Relaxed structures from a DFT study of the Σ31 (651)[-111] symmetric tilt grain boundary in bcc Fe

They can include metastable forms and reference structures, such as a clean host or a free molecule. Learned potentials proposed many of the starting structures, and made any amorphous part.

One form of the boundary (Fe72, net moment 192.9 μB), relaxed in r2SCAN:
72
Lattice="2.4825 0 0 -0.8275 13.0313 0 0 0 26.4868" pbc="T T T"
Fe 1.403 12.242 0.257
Fe 1.515 1.563 0.54
Fe 0.71 3.894 0.698
Fe -0.107 6.208 1.023
Fe 1.247 8.308 1.59
Fe 0.304 10.606 1.814
Fe 0.689 0.248 2.541
Fe -0.07 2.59 2.641
Fe 1.61 4.9 2.768
Fe 0.4 6.827 3.753
Fe -0.461 9.155 3.761
Fe 1.14 11.491 3.773
Fe 0.731 3.901 4.634
Fe 1.692 1.59 4.778
Fe -0.441 12.62 5.556
Fe 0.336 10.312 5.778
Fe 1.154 8.003 5.859
Fe 1.883 5.634 6.051
Fe 0.033 3.207 6.75
Fe 1.098 1.003 7.27
Fe 1.119 11.72 7.659
Fe -0.55 9.378 7.843
Fe 0.251 7.057 8.008
Fe 1.058 4.77 8.412
Fe 1.879 2.469 9.006
Fe 0.252 0.165 9.467
Fe 0.234 10.863 9.751
Fe 1.04 8.531 9.954
Fe 1.889 6.231 10.229
Fe 0.284 3.96 10.695
Fe 1.097 1.647 11.24
Fe 1.043 12.36 11.638
Fe 1.824 10.022 11.854
Fe 0.166 7.694 12.087
Fe 1.074 5.417 12.47
Fe 2.06 3.179 12.932
Fe 0.252 0.79 13.501
Fe 0.14 11.468 13.783
Fe 0.945 9.137 13.942
Fe 1.762 6.824 14.266
Fe 0.408 4.723 14.833
Fe 1.351 2.426 15.058
Fe 0.966 12.784 15.784
Fe 1.725 10.441 15.885
Fe 0.045 8.132 16.012
Fe 0.515 1.54 17.016
Fe 2.116 3.876 17.004
Fe 1.255 6.204 16.997
Fe 0.924 9.13 17.877
Fe -0.037 11.442 18.022
Fe 2.096 0.411 18.8
Fe 1.319 2.719 19.022
Fe 0.501 5.029 19.102
Fe -0.228 7.398 19.295
Fe 1.622 9.824 19.994
Fe 0.557 12.028 20.513
Fe 0.536 1.311 20.902
Fe 2.205 3.654 21.087
Fe 1.404 5.974 21.252
Fe 0.597 8.261 21.655
Fe -0.224 10.563 22.249
Fe 1.403 12.866 22.71
Fe 1.421 2.168 22.994
Fe 0.615 4.5 23.198
Fe -0.234 6.801 23.472
Fe 1.371 9.071 23.939
Fe 0.558 11.384 24.483
Fe 0.612 0.672 24.881
Fe -0.169 3.009 25.097
Fe 1.489 5.338 25.33
Fe 0.581 7.614 25.713
Fe -0.405 9.852 26.175

One form of the boundary (Fe72, net moment 192.9 μB), relaxed in r2SCAN:
72
Lattice="2.4825 0 0 -0.8275 13.0313 0 0 0 26.4905" pbc="T T T"
Fe 0.402 9.701 0.081
Fe -0.586 11.937 0.546
Fe 1.817 1.184 0.93
Fe 0.994 3.513 1.162
Fe 0.213 5.85 1.376
Fe 1.922 8.168 1.775
Fe 1.107 10.479 2.319
Fe 0.23 12.751 2.786
Fe 0.211 2.021 3.061
Fe 1.888 4.353 3.265
Fe 1.078 6.685 3.549
Fe 0.222 8.988 4.01
Fe -0.599 11.289 4.601
Fe 1.904 0.545 5.005
Fe 1.104 2.866 5.172
Fe 0.291 5.209 5.358
Fe 1.924 7.522 5.747
Fe 0.862 9.727 6.265
Fe 0.226 12.15 6.958
Fe 0.326 1.488 7.154
Fe 1.991 3.799 7.237
Fe 1.215 6.107 7.463
Fe 0.037 8.111 8.235
Fe 1.558 10.423 8.384
Fe 0.315 4.972 9.244
Fe 2.05 0.305 9.256
Fe 1.195 2.636 9.253
Fe -0.045 11.415 10.254
Fe 0.76 9.105 10.375
Fe 1.52 6.762 10.472
Fe 1.961 4.083 11.201
Fe 0.422 1.784 11.423
Fe 0.726 12.718 11.999
Fe 1.54 10.404 12.321
Fe -0.137 8.073 12.476
Fe 0.578 5.721 12.757
Fe 1.253 3.33 13.326
Fe 2.241 1.095 13.791
Fe -0.162 11.848 14.175
Fe 0.661 9.518 14.407
Fe 1.441 7.182 14.621
Fe -0.267 4.863 15.02
Fe 0.548 2.552 15.564
Fe 1.425 0.281 16.031
Fe 1.444 11.01 16.306
Fe -0.233 8.679 16.51
Fe 0.577 6.346 16.794
Fe 1.433 4.044 17.255
Fe 2.254 1.743 17.846
Fe -0.249 12.486 18.25
Fe 0.551 10.165 18.417
Fe 1.364 7.822 18.603
Fe -0.269 5.509 18.992
Fe 0.793 3.304 19.51
Fe 1.429 0.881 20.203
Fe 1.329 11.543 20.399
Fe -0.336 9.233 20.482
Fe 0.44 6.924 20.708
Fe 1.618 4.92 21.481
Fe 0.097 2.608 21.629
Fe 1.34 8.06 22.489
Fe 0.46 10.395 22.498
Fe -0.395 12.726 22.501
Fe 1.7 1.616 23.499
Fe 0.895 3.926 23.62
Fe 0.134 6.269 23.717
Fe -0.306 8.948 24.446
Fe 1.233 11.247 24.668
Fe 0.929 0.313 25.244
Fe 0.115 2.627 25.566
Fe 1.792 4.958 25.721
Fe 1.077 7.311 26.003

One form of the boundary (Fe68, net moment 182.2 μB), relaxed in r2SCAN:
68
Lattice="2.4825 0 0 -0.8275 13.0313 0 0 0 25.0752" pbc="T T T"
Fe 0.102 11.158 0.512
Fe 2.451 0.41 0.73
Fe 1.34 2.558 1.193
Fe 0.567 4.917 1.547
Fe -0.205 7.271 1.775
Fe 1.543 9.58 2.173
Fe 0.775 11.896 2.671
Fe 0.625 1.122 3.012
Fe 2.242 3.456 3.334
Fe 1.469 5.829 3.633
Fe 0.675 8.153 3.999
Fe -0.13 10.407 4.495
Fe 1.494 12.68 4.875
Fe 1.46 1.973 5.139
Fe 0.663 4.349 5.419
Fe -0.183 6.69 5.789
Fe 1.478 8.974 6.331
Fe 0.665 11.23 6.793
Fe 0.682 0.509 7.009
Fe -0.131 2.871 7.198
Fe 1.529 5.224 7.559
Fe 0.448 7.437 8.036
Fe -0.194 9.829 8.768
Fe 1.56 12.193 8.978
Fe 1.57 1.473 9.062
Fe 0.806 3.794 9.259
Fe 2.099 5.781 10.051
Fe 1.127 8.083 10.174
Fe -0.125 2.685 11.042
Fe 0.793 0.359 11.089
Fe 0.843 11.065 11.104
Fe -0.448 9.096 12.021
Fe 0.311 6.777 12.185
Fe 1.043 4.43 12.344
Fe 1.553 1.874 13.05
Fe -0.796 12.621 13.267
Fe 0.315 10.474 13.731
Fe 1.088 8.114 14.085
Fe 1.86 5.76 14.313
Fe 0.112 3.452 14.71
Fe 0.88 1.135 15.209
Fe 1.029 11.909 15.55
Fe -0.587 9.576 15.872
Fe 0.186 7.202 16.17
Fe 0.98 4.879 16.537
Fe 1.785 2.625 17.032
Fe 0.161 0.352 17.412
Fe 0.195 11.058 17.677
Fe 0.992 8.682 17.957
Fe 1.838 6.341 18.327
Fe 0.177 4.058 18.868
Fe 0.99 1.802 19.331
Fe 0.973 12.523 19.547
Fe 1.786 10.16 19.735
Fe 0.126 7.807 20.097
Fe 1.207 5.595 20.574
Fe 1.849 3.202 21.306
Fe 0.095 0.838 21.515
Fe 0.085 11.558 21.6
Fe 0.849 9.237 21.797
Fe -0.444 7.251 22.589
Fe 0.528 4.949 22.712
Fe 0.812 1.966 23.642
Fe 1.78 10.346 23.58
Fe 0.862 12.672 23.627
Fe 2.103 3.935 24.558
Fe 1.344 6.255 24.723
Fe 0.611 8.601 24.881

One form of the boundary (Fe66, net moment 177.6 μB), relaxed in r2SCAN:
66
Lattice="2.4825 0 0 -0.8275 13.0313 0 0 0 24.4378" pbc="T T T"
Fe 0.835 9.355 0.258
Fe -0.073 11.632 0.568
Fe -0.049 0.926 0.946
Fe 1.655 3.258 1.36
Fe 0.876 5.59 1.773
Fe 0.073 7.915 2.151
Fe 1.647 10.192 2.461
Fe 0.729 12.471 2.738
Fe 0.778 1.779 3.119
Fe 0.044 4.114 3.559
Fe 1.689 6.416 3.942
Fe 0.951 8.784 4.369
Fe -0.056 11.039 4.68
Fe 2.305 0.29 4.86
Fe 1.684 2.673 5.328
Fe 0.875 4.876 5.854
Fe 0.115 7.196 6.036
Fe -0.568 9.738 6.788
Fe 0.454 1.274 6.917
Fe 0.592 12.028 6.882
Fe 1.281 7.789 8.021
Fe -0.236 5.512 8.056
Fe 1.087 3.222 8.15
Fe 1.77 0.68 8.902
Fe 1.702 11.392 9.084
Fe 0.029 9.189 9.61
Fe 0.65 6.806 10.078
Fe 1.599 4.524 10.258
Fe 0.124 2.269 10.569
Fe 0.034 12.931 10.996
Fe 0.872 10.629 11.379
Fe 1.606 8.295 11.819
Fe -0.099 5.955 12.199
Fe 0.819 3.676 12.476
Fe 1.728 1.399 12.787
Fe 1.704 12.105 13.165
Fe 0 9.773 13.578
Fe 0.779 7.441 13.992
Fe 1.582 5.116 14.37
Fe 0.008 2.839 14.68
Fe 0.926 0.56 14.957
Fe 0.877 11.252 15.338
Fe 1.611 8.917 15.778
Fe -0.034 6.615 16.161
Fe 0.704 4.247 16.587
Fe 1.711 1.992 16.898
Fe -0.65 12.741 17.079
Fe -0.029 10.358 17.547
Fe 0.78 8.155 18.073
Fe 1.54 5.836 18.254
Fe 2.223 3.294 19.007
Fe 1.063 1.004 19.101
Fe 1.201 11.757 19.136
Fe 0.374 5.242 20.24
Fe 1.891 7.519 20.275
Fe 0.568 9.809 20.369
Fe -0.115 12.351 21.121
Fe -0.047 1.64 21.302
Fe 1.626 3.843 21.829
Fe 1.005 6.226 22.297
Fe 0.056 8.507 22.477
Fe 1.531 10.762 22.788
Fe 1.621 0.1 23.215
Fe 0.783 2.402 23.598
Fe 0.049 4.737 24.037
Fe 1.754 7.076 24.418

The cleaved cell (Fe72, net moment 194.7 μB), relaxed in r2SCAN:
72
Lattice="2.4825 0 0 -0.8275 13.0313 0 0 0 39.4868" pbc="T T F"
Fe 0.925 11.149 6.883
Fe 1.907 8.86 7.174
Fe 0.245 6.51 7.499
Fe 1.057 4.16 7.853
Fe 1.848 1.8 8.166
Fe -0.536 12.578 8.599
Fe 0.249 10.275 8.994
Fe 1.085 7.951 9.301
Fe 1.895 5.608 9.625
Fe 0.222 3.271 9.982
Fe 1.08 0.984 10.403
Fe 1.096 11.727 10.816
Fe -0.562 9.41 11.147
Fe 0.248 7.08 11.45
Fe 1.063 4.751 11.79
Fe 1.9 2.445 12.202
Fe 0.268 0.162 12.632
Fe 0.262 10.889 12.984
Fe 1.062 8.557 13.284
Fe 1.88 6.225 13.595
Fe 0.272 3.919 13.977
Fe 1.11 1.622 14.446
Fe 1.076 12.36 14.853
Fe -0.611 10.038 15.125
Fe 0.185 7.694 15.406
Fe 1.065 5.389 15.777
Fe 2.044 3.137 16.193
Fe 0.283 0.779 16.71
Fe 0.187 11.479 17.034
Fe 0.982 9.143 17.224
Fe 1.774 6.808 17.572
Fe 0.41 4.685 18.101
Fe 1.354 2.388 18.328
Fe 1.01 12.808 19.022
Fe 1.757 10.462 19.148
Fe 0.059 8.148 19.295
Fe 0.541 1.535 20.309
Fe 2.125 3.871 20.277
Fe 1.261 6.202 20.259
Fe 0.948 9.156 21.15
Fe -0.022 11.466 21.284
Fe 2.102 0.422 22.09
Fe 1.337 2.737 22.3
Fe 0.523 5.049 22.377
Fe -0.206 7.417 22.569
Fe 1.628 9.824 23.277
Fe 0.55 12.029 23.784
Fe 0.551 1.334 24.169
Fe 2.231 3.689 24.361
Fe 1.426 6.003 24.543
Fe 0.608 8.273 24.962
Fe -0.229 10.561 25.53
Fe 1.396 12.885 25.95
Fe 1.432 2.213 26.242
Fe 0.627 4.548 26.484
Fe -0.225 6.833 26.797
Fe 1.391 9.092 27.268
Fe 0.561 11.401 27.717
Fe 0.602 0.722 28.067
Fe -0.188 3.068 28.35
Fe 1.45 5.375 28.651
Fe 0.576 7.644 29.06
Fe -0.289 9.922 29.505
Fe 1.406 12.272 29.878
Fe 1.447 1.6 30.203
Fe 0.616 3.927 30.495
Fe -0.19 6.221 30.875
Fe 1.341 8.457 31.318
Fe 0.548 10.818 31.634
Fe 0.591 0.15 31.99
Fe 2.28 2.515 32.32
Fe 1.286 4.804 32.604
